Relaxed surfaces of Co10GeB3 (Fm-3m)

Miller indices refer to the conventional cell with roughly a = 10.4 Å. A slab's termination, or an adsorbate's site, needn't be the most stable one. Unless it was free, the lattice is the bulk crystal's, which may come from another functional.

A (111) slab with C added as an adsorbate (12 B, 1 C, 40 Co and 4 Ge atoms, net moment 52 μB), relaxed in r2SCAN with the first 28 atoms held:
57
Lattice="7.3065 0 0 -3.6533 6.3276 0 0 0 25.1115" pbc="T T F"
Co 0 0 5.849
B 1.669 0.964 6.593
B 5.637 0.964 6.593
B 3.653 4.4 6.593
Ge 0 4.218 6.705
Co 3.653 0.656 6.897
Co 2.395 2.836 6.897
Co 4.911 2.836 6.897
Co 0 1.948 7.169
Co -1.967 5.354 7.169
Co 1.967 5.354 7.169
Co 1.761 1.017 8.617
Co 5.546 1.017 8.617
Co 3.653 4.295 8.617
Co -1.249 3.497 8.868
Co 1.249 3.497 8.868
Co 0 5.661 8.868
B 0 1.859 9.218
B -2.043 5.398 9.218
B 2.043 5.398 9.218
Ge 3.653 2.109 9.394
Co 0 0 10.046
Co 2.429 0.011 10.886
Co 4.877 0.011 10.886
Co 1.224 2.098 10.886
Co 6.082 2.098 10.886
Co 2.448 4.218 10.886
Co 4.858 4.218 10.886
Co 3.649 2.105 11.719
Ge -3.631 6.314 12.393
B 5.26 3.034 12.536
B 3.654 0.263 12.568
B 2.065 3.035 12.559
Co 0.02 2.826 12.879
Co -1.221 4.931 12.881
Co 1.202 4.918 12.882
Co 1.943 1.119 13.217
Co 5.388 1.112 13.152
Co 3.661 4.088 13.185
Co -1.752 3.17 14.604
Co 1.809 3.213 14.675
Co 0 6.28 14.684
Co 0.033 1.408 14.796
Co -2.429 5.596 14.848
Co 2.443 5.655 14.771
B 5.286 1.193 15.153
B 3.69 3.943 15.184
B 2.039 1.154 15.255
Co 3.675 2.086 16.108
Co 4.911 0.077 16.791
Co -0.987 2.041 16.762
Co 1.323 2.265 16.846
Co -2.256 3.986 16.807
Co 2.71 4.505 16.84
Co 2.214 0.024 16.889
Ge 0.091 4.346 17.068
C -3.067 5.541 17.179

A (111) slab with CH3 added as an adsorbate (12 B, 1 C, 40 Co, 4 Ge and 3 H atoms, net moment 53.9 μB), relaxed in r2SCAN with the first 28 atoms held:
60
Lattice="7.3065 0 0 -3.6533 6.3276 0 0 0 25.1115" pbc="T T F"
Ge 0 4.218 5.32
Co -1.21 2.135 5.811
Co 1.21 2.135 5.811
Co -2.41 4.212 5.811
Co 2.41 4.212 5.811
Co -1.199 6.308 5.811
Co 1.199 6.308 5.811
Co 3.653 2.109 6.567
B 2.012 1.162 7.425
B 5.294 1.162 7.425
B 3.653 4.004 7.425
Co 0 1.417 7.771
Co -2.426 5.619 7.771
Co 2.426 5.619 7.771
Co -1.796 3.182 7.994
Co 1.796 3.182 7.994
Co 0 6.292 7.994
Co 1.904 1.099 9.457
Co 5.403 1.099 9.457
Co 3.653 4.13 9.457
Co 0 2.805 9.727
Co -1.224 4.925 9.727
Co 1.224 4.925 9.727
B 3.653 0.25 10.058
B 2.043 3.039 10.058
B 5.263 3.039 10.058
Ge 0 0 10.234
Co 3.653 2.109 10.886
Co 2.419 0.009 11.735
Co 4.887 0.009 11.736
Co 1.217 2.09 11.735
Co 6.089 2.09 11.735
Co 2.452 4.227 11.735
Co 4.855 4.228 11.735
Co 0 0 12.579
Ge 3.653 2.109 13.189
B 0 1.876 13.42
B -2.029 5.389 13.419
B 2.028 5.389 13.419
Co -1.255 3.494 13.755
Co 1.255 3.494 13.755
Co 0 5.667 13.755
Co 1.769 1.022 14.014
Co 5.537 1.022 14.014
Co 3.653 4.284 14.015
Co 0 1.955 15.443
Co -1.96 5.35 15.443
Co 1.96 5.35 15.443
Co 3.653 0.662 15.736
Co 2.4 2.833 15.737
Co 4.907 2.833 15.738
Ge 0.001 4.219 15.914
B 1.625 0.938 16.047
B 5.681 0.938 16.049
B 3.653 4.45 16.052
Co -3.653 6.327 16.829
C 3.653 6.32 18.742
H -0.017 1.034 19.064
H -2.743 5.816 19.066
H 2.761 5.786 19.069

A (111) slab with CH3 added as an adsorbate (12 B, 1 C, 40 Co, 4 Ge and 3 H atoms, net moment 53.8 μB), relaxed in r2SCAN with the first 28 atoms held:
60
Lattice="7.3065 0 0 -3.6533 6.3276 0 0 0 25.1115" pbc="T T F"
Co 0 0 5.849
B 1.669 0.964 6.593
B 5.637 0.964 6.593
B 3.653 4.4 6.593
Ge 0 4.218 6.705
Co 3.653 0.656 6.897
Co 2.395 2.836 6.897
Co 4.911 2.836 6.897
Co 0 1.948 7.169
Co -1.967 5.354 7.169
Co 1.967 5.354 7.169
Co 1.761 1.017 8.617
Co 5.546 1.017 8.617
Co 3.653 4.295 8.617
Co -1.249 3.497 8.868
Co 1.249 3.497 8.868
Co 0 5.661 8.868
B 0 1.859 9.218
B -2.043 5.398 9.218
B 2.043 5.398 9.218
Ge 3.653 2.109 9.394
Co 0 0 10.046
Co 2.429 0.011 10.886
Co 4.877 0.011 10.886
Co 1.224 2.098 10.886
Co 6.082 2.098 10.886
Co 2.448 4.218 10.886
Co 4.858 4.218 10.886
Co 3.658 2.107 11.719
Ge 3.651 6.323 12.381
B 3.65 0.266 12.548
B 2.053 3.033 12.534
B 5.244 3.035 12.547
Co -0.008 2.819 12.878
Co -1.209 4.916 12.894
Co 1.209 4.923 12.884
Co 1.928 1.118 13.177
Co 5.382 1.114 13.211
Co 3.647 4.097 13.184
Co -1.804 3.185 14.639
Co 1.785 3.181 14.603
Co 0.001 6.304 14.636
Co -0.026 1.436 14.845
Co -2.469 5.641 14.806
Co 2.389 5.623 14.869
B 2.005 1.165 15.18
B 3.641 4.006 15.192
B 5.294 1.166 15.291
Co 3.62 2.113 16.075
Co 1.144 2.151 16.775
Co 2.347 4.193 16.771
Co 4.844 4.244 16.783
Co -1.238 6.315 16.768
Co 4.847 0.03 16.941
Co 6.041 2.14 16.918
Ge -0.076 4.254 17.199
C 6.054 0.936 18.513
H 1.853 6.27 18.632
H -0.239 0.659 18.806
H 5.607 1.573 19.28

A (100) slab (12 B, 40 Co and 4 Ge atoms, net moment 53.9 μB), relaxed in r2SCAN with the first 20 atoms held:
56
Lattice="7.3065 0 0 0 7.3065 0 0 0 24.0468" pbc="T T F"
Co 3.653 1.904 10.83
Co 1.904 3.653 10.83
Co 5.403 3.653 10.83
Co 3.653 5.403 10.83
Co 1.224 1.224 11.324
Co 6.082 1.224 11.324
Co 1.224 6.082 11.324
Co 6.082 6.082 11.324
B 3.653 3.653 11.87
Ge 3.653 0 12.176
Ge 0 3.653 12.176
B 0 0 12.483
Co 2.429 2.429 13.028
Co 4.877 2.429 13.028
Co 2.429 4.877 13.028
Co 4.877 4.877 13.028
Co 1.75 0 13.523
Co 5.557 0 13.523
Co 0 1.75 13.523
Co 0 5.557 13.523
Ge 3.653 0 7.133
Ge 0 3.653 7.133
B 3.653 3.653 7.56
Co 1.212 1.212 7.789
Co 6.094 1.212 7.789
Co 1.212 6.094 7.789
Co 6.094 6.094 7.789
Co 3.653 1.921 8.366
Co 1.921 3.653 8.366
Co 5.386 3.653 8.366
Co 3.653 5.386 8.366
Co 2.439 0 9.549
Co 4.867 0 9.549
Co 0 2.439 9.549
Co 0 4.867 9.549
B 2.047 2.047 9.594
B 5.259 2.047 9.594
B 2.047 5.259 9.594
B 5.259 5.259 9.594
Co 3.653 1.196 14.732
Co 1.196 3.653 14.732
Co 6.111 3.653 14.732
Co 3.653 6.111 14.732
B 1.561 1.561 14.779
B 5.746 1.561 14.779
B 1.561 5.746 14.779
B 5.746 5.746 14.779
Co 1.862 0 16.08
Co 5.445 0 16.08
Co 0 1.862 16.08
Co 0 5.445 16.08
Co 2.469 2.469 16.379
Co 4.838 2.469 16.379
Co 2.469 4.838 16.379
Co 4.838 4.838 16.379
B 0 0 16.597
